Relaxed point defects in CdZn2F6 (Pnma)

Each is one defect in a periodic cell, named by the atoms that it adds and removes. Nearby atoms may have rearranged, and its site needn't be the most stable one. Unless it was free, the lattice is the bulk crystal's, which may come from another functional.

Al in place of one Zn atom (AlCd8F48Zn15, charge +1), loosely relaxed in r2SCAN:
72
Lattice="0 7.4662 -5.2205 0 7.4662 5.2205 11.182 0 0" pbc="T T T"
Zn 1.591 7.412 -4.948
F 7.862 7.976 -4.672
F 5.279 7.822 -3.889
F 10.898 7.821 -3.929
F 6.844 5.601 -3.626
F 2.27 8.022 -3.156
F 3.961 5.607 -2.979
Zn 7.154 7.411 -2.874
Cd 10.641 5.604 -2.828
Cd 0.559 9.373 -2.446
Zn 4.011 3.682 -2.335
Zn 3.979 7.511 -2.333
Zn 4.009 11.145 -2.334
F 7.175 9.309 -2.199
F 8.912 4.266 -2.065
F 8.93 6.95 -2.076
F 8.916 11.692 -2.06
F 4.288 9.317 -1.557
F 0.299 4.124 -1.284
F 5.88 4.084 -1.327
F 5.798 7.083 -1.325
F 0.342 11.498 -1.267
F 5.868 11.554 -1.33
F 0.454 7.079 -1.157
F 9.939 1.874 -0.999
F 9.987 9.297 -1.034
F 3.313 4.319 -0.555
F 3.051 7.019 -0.504
F 3.294 11.685 -0.528
F 1.597 1.878 -0.373
Zn 9.576 3.701 -0.267
Zn 9.554 7.519 -0.273
F 1.583 9.165 -0.317
Zn 9.595 11.124 -0.265
Cd 6.117 1.856 -0.207
Cd 6.106 9.343 -0.191
Zn 1.602 3.82 0.24
Cd 5.069 5.588 0.226
Cd 5.04 13.067 0.215
Al 1.516 7.444 0.286
Zn 1.592 11.226 0.308
F 9.629 13.059 0.346
F 9.626 5.64 0.401
F 7.859 7.99 0.545
F 7.874 3.205 0.557
F 7.878 10.666 0.55
F 1.275 5.762 0.926
F 1.261 13.061 1.048
F 11.07 7.846 1.163
F 5.293 3.359 1.339
F 10.923 3.458 1.266
F 5.272 7.805 1.312
F 5.292 10.845 1.34
F 10.903 10.802 1.272
F 6.867 5.596 1.595
F 2.287 7.93 1.849
F 2.269 3.28 2.045
F 2.285 10.618 2.076
F 3.971 5.598 2.21
Zn 7.182 11.249 2.344
Zn 7.174 3.769 2.35
Cd 10.651 5.56 2.444
Zn 7.185 7.413 2.351
Zn 4 7.513 2.87
Cd 0.536 9.346 2.855
F 7.178 9.327 2.995
F 8.956 6.974 3.114
F 4.297 9.319 3.635
F 0.328 7.12 3.894
F 5.876 7.094 3.881
F 3.282 6.922 4.635
Zn 9.583 7.519 4.955

Al in place of one Zn atom (AlCd8F48Zn15, charge +1), loosely relaxed in HSE06:
72
Lattice="0 7.4662 -5.2205 0 7.4662 5.2205 11.182 0 0" pbc="T T T"
Zn 1.59 7.412 -4.951
F 7.859 7.98 -4.67
F 5.289 7.831 -3.879
F 10.9 7.835 -3.937
F 6.833 5.597 -3.629
F 2.265 8.031 -3.164
F 3.948 5.612 -2.993
Zn 7.164 7.409 -2.872
Cd 10.645 5.606 -2.824
Cd 0.563 9.369 -2.439
Zn 4.01 3.69 -2.336
Zn 3.968 7.513 -2.326
Zn 4.007 11.146 -2.333
F 7.188 9.304 -2.187
F 8.914 4.27 -2.064
F 8.938 6.943 -2.076
F 8.923 11.694 -2.052
F 4.3 9.32 -1.554
F 0.293 4.134 -1.28
F 5.871 4.094 -1.325
F 5.794 7.069 -1.33
F 0.324 11.506 -1.261
F 5.865 11.567 -1.333
F 0.447 7.076 -1.158
F 9.944 1.877 -1.002
F 9.993 9.297 -1.034
F 3.321 4.323 -0.554
F 3.057 7.014 -0.499
F 3.3 11.691 -0.531
F 1.609 1.879 -0.388
Zn 9.575 3.712 -0.265
Zn 9.547 7.518 -0.277
F 1.592 9.167 -0.314
Zn 9.584 11.117 -0.255
Cd 6.118 1.856 -0.207
Cd 6.102 9.345 -0.196
Zn 1.606 3.825 0.24
Cd 5.067 5.586 0.231
Cd 5.036 13.069 0.216
Al 1.521 7.44 0.27
Zn 1.597 11.234 0.305
F 9.623 5.646 0.415
F 9.624 13.057 0.357
F 7.873 3.203 0.561
F 7.853 7.993 0.551
F 7.866 10.661 0.557
F 1.27 5.769 0.935
F 1.247 13.064 1.05
F 11.087 7.855 1.154
F 5.305 3.35 1.343
F 10.93 3.45 1.263
F 5.286 7.816 1.307
F 5.298 10.836 1.342
F 10.912 10.791 1.271
F 6.859 5.589 1.593
F 2.275 7.928 1.84
F 2.262 3.277 2.043
F 2.279 10.611 2.076
F 3.962 5.593 2.196
Zn 7.179 3.761 2.356
Cd 10.649 5.555 2.438
Zn 7.182 7.406 2.356
Zn 7.179 11.243 2.35
Zn 4.007 7.503 2.853
Cd 0.533 9.355 2.862
F 7.187 9.322 3.008
F 8.961 6.968 3.111
F 4.305 9.316 3.629
F 0.319 7.113 3.889
F 5.869 7.086 3.882
F 3.286 6.925 4.623
Zn 9.577 7.516 4.951

Al in place of one Zn atom (AlCd8F48Zn15, atomic moments summing to 0.5 μB), loosely relaxed in HSE06:
72
Lattice="0 7.4662 -5.2205 0 7.4662 5.2205 11.182 0 0" pbc="T T T"
Zn 1.589 7.419 -4.947
F 7.861 7.976 -4.672
F 5.284 7.834 -3.878
F 10.895 7.835 -3.937
F 6.831 5.596 -3.633
F 2.282 8.038 -3.169
F 3.941 5.609 -2.986
Zn 7.163 7.407 -2.876
Cd 10.642 5.611 -2.828
Cd 0.553 9.371 -2.441
Zn 4.011 3.688 -2.327
Zn 3.977 7.511 -2.323
Zn 4.009 11.147 -2.327
F 7.196 9.305 -2.189
F 8.905 4.273 -2.066
F 8.928 6.947 -2.07
F 8.914 11.696 -2.052
F 4.303 9.32 -1.55
F 0.297 4.137 -1.279
F 5.878 4.094 -1.329
F 5.803 7.069 -1.329
F 0.333 11.509 -1.251
F 5.87 11.567 -1.333
F 0.478 7.08 -1.169
F 9.93 1.877 -1.007
F 9.984 9.295 -1.032
F 3.322 4.324 -0.546
F 3.062 7.02 -0.505
F 3.301 11.689 -0.522
F 1.624 1.883 -0.387
Zn 9.575 3.71 -0.272
Zn 9.542 7.52 -0.273
F 1.611 9.168 -0.318
Zn 9.591 11.122 -0.259
Cd 6.12 1.854 -0.203
Cd 6.108 9.344 -0.194
Zn 1.602 3.82 0.246
Cd 5.077 5.587 0.23
Cd 5.039 13.068 0.218
Al 1.523 7.448 0.274
Zn 1.592 11.231 0.314
F 9.615 5.645 0.406
F 9.603 13.059 0.36
F 7.871 3.202 0.555
F 7.85 7.993 0.555
F 7.868 10.66 0.551
F 1.286 5.77 0.918
F 11.088 7.855 1.141
F 1.261 13.067 1.052
F 5.3 3.345 1.349
F 10.922 3.448 1.256
F 5.279 7.818 1.316
F 5.294 10.831 1.348
F 10.904 10.79 1.274
F 6.863 5.589 1.59
F 2.294 7.925 1.837
F 2.266 3.287 2.053
F 2.288 10.611 2.08
F 3.963 5.595 2.205
Zn 7.179 11.241 2.344
Zn 7.18 3.758 2.351
Cd 10.658 5.554 2.439
Zn 7.182 7.404 2.358
Zn 4.003 7.507 2.863
Cd 0.518 9.348 2.859
F 7.187 9.323 3.007
F 8.958 6.974 3.105
F 4.306 9.316 3.64
F 0.326 7.117 3.897
F 5.875 7.08 3.882
F 3.285 6.923 4.628
Zn 9.582 7.514 4.945
